Relaxed structures: P-3m1 Ta2C(0001) on P63mc AlN(0001)A

4 cells of Ta2C(0001) on 4 of AlN(0001)A, with [1-210] along [11-20]; the film is strained by +0.0% and +0.0% in the plane and +0.1% along its normal. The learned potential PET-MAD placed the film on the substrate, for up to three pairs of terminations. DFT then relaxed up to 6 Å on each side of the interface, with the rest of the substrate held and the rest of the film rigid, and the same atoms of each slab alone.

The interface (36 Al, 12 C, 36 N and 24 Ta atoms), relaxed in r2SCAN+rVV10:
108
Lattice="6.2031 0 0 -3.1016 5.3721 0 0 0 50.4" pbc="T T F"
N 1.55 0.866 7.547
N -0.026 3.592 7.546
N 3.122 3.594 7.543
Al -1.552 4.475 7.993
Al 0.213 1.912 8.079
Al 2.885 1.915 8.078
Al 1.548 4.227 8.078
N -0.023 1.776 9.934
N 3.123 1.777 9.932
N 1.55 4.501 9.933
N -1.551 4.476 9.962
Al 1.55 0.866 10.508
Al 4.651 0.894 10.534
Al -0.026 3.595 10.508
Al 3.126 3.595 10.508
N 1.551 0.895 12.405
N 4.652 0.895 12.405
N 0 3.581 12.405
N 3.102 3.581 12.405
Al 0 1.791 12.993
Al 3.102 1.791 12.993
Al -1.551 4.477 12.993
Al 1.551 4.477 12.993
N 0 1.791 14.891
N 3.102 1.791 14.891
N -1.551 4.477 14.891
N 1.551 4.477 14.891
Al 1.551 0.895 15.479
Al 4.652 0.895 15.479
Al 0 3.581 15.479
Al 3.102 3.581 15.479
N 1.551 0.895 17.377
N 4.652 0.895 17.377
N 0 3.581 17.377
N 3.102 3.581 17.377
Al 0 1.791 17.965
Al 3.102 1.791 17.965
Al -1.551 4.477 17.965
Al 1.551 4.477 17.965
N 0 1.791 19.862
N 3.102 1.791 19.862
N -1.551 4.477 19.862
N 1.551 4.477 19.862
Al 1.551 0.895 20.451
Al 4.652 0.895 20.451
Al 0 3.581 20.451
Al 3.102 3.581 20.451
N 1.551 0.895 22.348
N 4.652 0.895 22.348
N 0 3.581 22.348
N 3.102 3.581 22.348
Al 0 1.791 22.937
Al 3.102 1.791 22.937
Al -1.551 4.477 22.937
Al 1.551 4.477 22.937
N 3.101 1.802 24.833
N -1.561 4.471 24.833
N 1.559 4.471 24.834
N -0.001 1.791 24.855
Al 1.567 0.885 25.405
Al 4.634 0.885 25.406
Al -0.001 3.602 25.406
Al 3.101 3.582 25.46
N 1.573 0.882 27.291
N 4.627 0.882 27.293
N -0.002 3.609 27.294
N 3.099 3.582 27.416
Al -0.001 1.79 27.714
Al 3.099 1.761 27.995
Al -1.527 4.493 27.995
Al 1.523 4.492 27.994
N 0.001 1.788 29.512
Ta 1.542 0.899 30.574
Ta 4.665 0.898 30.57
Ta 0.003 3.566 30.57
Ta 3.104 3.578 30.586
C 1.553 2.685 31.824
C 4.652 2.685 31.825
C 3.102 5.368 31.824
C 0.001 5.37 31.851
Ta 0 1.789 33.064
Ta 3.102 1.792 33.055
Ta -1.553 4.473 33.055
Ta 1.555 4.472 33.054
Ta 1.552 0.893 35.5
Ta 4.653 0.893 35.5
Ta 0.001 3.579 35.5
Ta 3.102 3.579 35.5
C 1.552 2.684 36.754
C 4.653 2.684 36.754
C 0.001 5.37 36.754
C 3.102 5.37 36.754
Ta 0.001 1.788 38.008
Ta 3.102 1.788 38.008
Ta -1.55 4.474 38.008
Ta 1.552 4.474 38.008
Ta 1.551 0.899 40.423
Ta 4.652 0.899 40.423
Ta 0 3.585 40.423
Ta 3.101 3.585 40.423
C -0.001 0.004 41.669
C 3.101 0.004 41.669
C -1.552 2.69 41.669
C 1.55 2.69 41.669
Ta -0.002 1.791 42.937
Ta 3.099 1.791 42.937
Ta -1.553 4.478 42.937
Ta 1.548 4.478 42.937

The strained slab of P-3m1 Ta2C(0001) alone (12 C and 24 Ta atoms), relaxed in r2SCAN+rVV10:
36
Lattice="6.2031 0 0 -3.1016 5.3721 0 0 0 25.6" pbc="T T F"
Ta 1.544 0.892 6.626
Ta 4.646 0.892 6.626
Ta -0.007 3.578 6.626
Ta 3.095 3.578 6.626
C 1.546 2.682 7.85
C 4.647 2.682 7.85
C -0.005 5.368 7.85
C 3.096 5.368 7.85
Ta -0.002 1.785 9.093
Ta 3.099 1.785 9.093
Ta -1.553 4.471 9.093
Ta 1.549 4.471 9.093
Ta 1.544 0.892 11.546
Ta 4.645 0.892 11.546
Ta -0.007 3.579 11.546
Ta 3.095 3.579 11.546
C 1.544 2.683 12.8
C 4.645 2.683 12.8
C -0.007 5.369 12.8
C 3.095 5.369 12.8
Ta -0.007 1.788 14.054
Ta 3.095 1.788 14.054
Ta -1.558 4.474 14.054
Ta 1.544 4.474 14.054
Ta 1.543 0.899 16.47
Ta 4.644 0.899 16.47
Ta -0.008 3.585 16.47
Ta 3.094 3.585 16.47
C 3.093 0.003 17.716
C 6.195 0.003 17.716
C 1.542 2.689 17.716
C 4.644 2.689 17.716
Ta -0.01 1.791 18.983
Ta 3.091 1.791 18.983
Ta -1.561 4.477 18.983
Ta 1.541 4.477 18.983

The interface (36 Al, 12 C, 36 N and 24 Ta atoms), relaxed in r2SCAN+rVV10:
108
Lattice="6.2031 0 0 -3.1016 5.3721 0 0 0 50.4" pbc="T T F"
Al 4.652 2.684 7.496
N 4.652 1.018 8.337
N -0.111 3.517 8.341
N 3.21 3.516 8.34
N 1.548 0.893 8.582
Al 1.549 4.474 8.739
Al 0.085 1.739 9.098
Al 3.015 1.738 9.098
Al -1.552 4.575 9.097
N 1.549 4.475 10.755
N -0.009 1.795 10.961
N 3.11 1.794 10.961
N -1.552 4.465 10.961
Al 1.55 0.893 11.515
Al 4.651 0.88 11.498
Al 0.01 3.588 11.497
Al 3.088 3.586 11.495
N 1.551 0.895 13.391
N 4.652 0.895 13.391
N 0 3.581 13.391
N 3.102 3.581 13.391
Al 0 1.791 13.98
Al 3.102 1.791 13.98
Al -1.551 4.477 13.98
Al 1.551 4.477 13.98
N 0 1.791 15.877
N 3.102 1.791 15.877
N -1.551 4.477 15.877
N 1.551 4.477 15.877
Al 1.551 0.895 16.466
Al 4.652 0.895 16.466
Al 0 3.581 16.466
Al 3.102 3.581 16.466
N 1.551 0.895 18.363
N 4.652 0.895 18.363
N 0 3.581 18.363
N 3.102 3.581 18.363
Al 0 1.791 18.952
Al 3.102 1.791 18.952
Al -1.551 4.477 18.952
Al 1.551 4.477 18.952
N 0 1.791 20.849
N 3.102 1.791 20.849
N -1.551 4.477 20.849
N 1.551 4.477 20.849
Al 1.551 0.895 21.438
Al 4.652 0.895 21.438
Al 0 3.581 21.438
Al 3.102 3.581 21.438
N 1.551 0.895 23.335
N 4.652 0.895 23.335
N 0 3.581 23.335
N 3.102 3.581 23.335
Al -0.009 1.796 23.928
Al 3.111 1.796 23.928
Al -1.551 4.466 23.928
Al 1.551 4.477 23.918
N -0.012 1.798 25.83
N 3.114 1.798 25.83
N -1.551 4.463 25.83
N 1.551 4.477 25.791
Al 1.551 0.896 26.3
Al 4.653 0.851 26.455
Al 0.038 3.603 26.455
Al 3.063 3.604 26.455
N 1.55 0.896 28.19
N 4.652 0.902 28.321
N -0.006 3.578 28.321
N 3.108 3.578 28.323
Al 0 1.791 28.593
Al 3.103 1.79 28.59
Al -1.55 4.477 28.59
Ta 4.651 0.863 30.616
Ta 0.028 3.6 30.615
Ta 3.073 3.599 30.612
Ta 1.55 0.896 30.689
C 1.55 2.698 31.923
C 4.65 2.688 31.868
C 0.009 5.368 31.922
C 3.091 5.368 31.923
Ta -0.004 1.793 33.129
Ta 3.11 1.793 33.128
Ta -1.548 4.469 33.128
Ta 1.553 4.476 33.149
Ta 1.542 0.901 35.586
Ta 4.644 0.901 35.586
Ta -0.009 3.587 35.586
Ta 3.093 3.587 35.586
C 3.093 0.006 36.84
C 6.195 0.006 36.84
C 1.542 2.692 36.84
C 4.644 2.692 36.84
Ta -0.009 1.796 38.094
Ta 3.093 1.796 38.094
Ta -1.559 4.482 38.094
Ta 1.542 4.482 38.094
Ta 1.541 0.907 40.51
Ta 4.643 0.907 40.51
Ta -0.009 3.593 40.51
Ta 3.092 3.593 40.51
C 3.092 0.012 41.756
C 6.193 0.012 41.756
C 1.541 2.698 41.756
C 4.642 2.698 41.756
Ta -0.012 1.8 43.023
Ta 3.09 1.8 43.023
Ta -1.562 4.486 43.023
Ta 1.539 4.486 43.023

The slab of P63mc AlN(0001)A alone (36 Al and 36 N atoms), relaxed in r2SCAN+rVV10:
72
Lattice="6.2031 0 0 -3.1016 5.3721 0 0 0 34.56" pbc="T T F"
Al 4.652 2.684 6.753
N 4.652 1.018 7.594
N -0.111 3.517 7.597
N 3.21 3.516 7.597
N 1.548 0.893 7.839
Al 1.549 4.474 7.996
Al 0.085 1.739 8.355
Al 3.015 1.738 8.354
Al -1.552 4.575 8.354
N 1.549 4.475 10.012
N -0.009 1.795 10.218
N 3.11 1.794 10.218
N -1.552 4.465 10.218
Al 1.55 0.893 10.772
Al 4.651 0.88 10.754
Al 0.01 3.588 10.754
Al 3.088 3.586 10.752
N 1.551 0.895 12.648
N 4.652 0.895 12.648
N 0 3.581 12.648
N 3.102 3.581 12.648
Al 0 1.791 13.237
Al 3.102 1.791 13.237
Al -1.551 4.477 13.237
Al 1.551 4.477 13.237
N 0 1.791 15.134
N 3.102 1.791 15.134
N -1.551 4.477 15.134
N 1.551 4.477 15.134
Al 1.551 0.895 15.723
Al 4.652 0.895 15.723
Al 0 3.581 15.723
Al 3.102 3.581 15.723
N 1.551 0.895 17.62
N 4.652 0.895 17.62
N 0 3.581 17.62
N 3.102 3.581 17.62
Al 0 1.791 18.209
Al 3.102 1.791 18.209
Al -1.551 4.477 18.209
Al 1.551 4.477 18.209
N 0 1.791 20.106
N 3.102 1.791 20.106
N -1.551 4.477 20.106
N 1.551 4.477 20.106
Al 1.551 0.895 20.695
Al 4.652 0.895 20.695
Al 0 3.581 20.695
Al 3.102 3.581 20.695
N 1.551 0.895 22.592
N 4.652 0.895 22.592
N 0 3.581 22.592
N 3.102 3.581 22.592
Al -0.004 1.793 23.193
Al 3.106 1.793 23.193
Al -1.551 4.472 23.193
Al 1.551 4.477 23.179
N 1.55 4.477 25.041
N 0 1.79 25.095
N 3.101 1.791 25.095
N -1.551 4.477 25.095
Al 1.551 0.895 25.599
Al 4.652 0.85 25.715
Al 0.039 3.604 25.716
Al 3.061 3.604 25.716
N 1.551 0.895 27.588
N 4.651 0.931 27.565
N -0.031 3.564 27.565
N 3.129 3.566 27.564
Al -0.036 1.812 27.806
Al 3.137 1.814 27.805
Al -1.553 4.434 27.805
